Relaxed structures from a DFT study of the gas-phase reaction HfI4 + cyclo[CH2SiH2CH2SiH2] → Hf(CH2SiH2CH2SiH2I)I3; second reactant: a molecular model of a carbosilane ring of two Si, surface modeled: a low-k organosilicate

They can include metastable forms and fragments. Learned potentials proposed many of the starting structures.

A free molecule (2 C, 8 H, 1 Hf, 4 I and 2 Si atoms, singlet), relaxed in ωB97X-D3(BJ):
17
pbc="F F F"
Hf -2.119 1.02 0.351
C -0.067 1.125 1.099
H 0.513 1.876 0.533
H -0.178 1.501 2.132
Si 0.91 -0.452 1.19
H 1.967 -0.371 2.238
H 0.046 -1.614 1.526
C 1.794 -0.809 -0.434
H 2.41 -1.714 -0.288
H 2.487 0.024 -0.64
Si 0.772 -1.095 -1.94
H 1.57 -1.179 -3.185
H -0.153 -2.241 -1.835
I -0.635 0.896 -2.312
I -3.011 3.277 -0.815
I -2.951 -1.442 -0.334
I -3.353 1.198 2.714
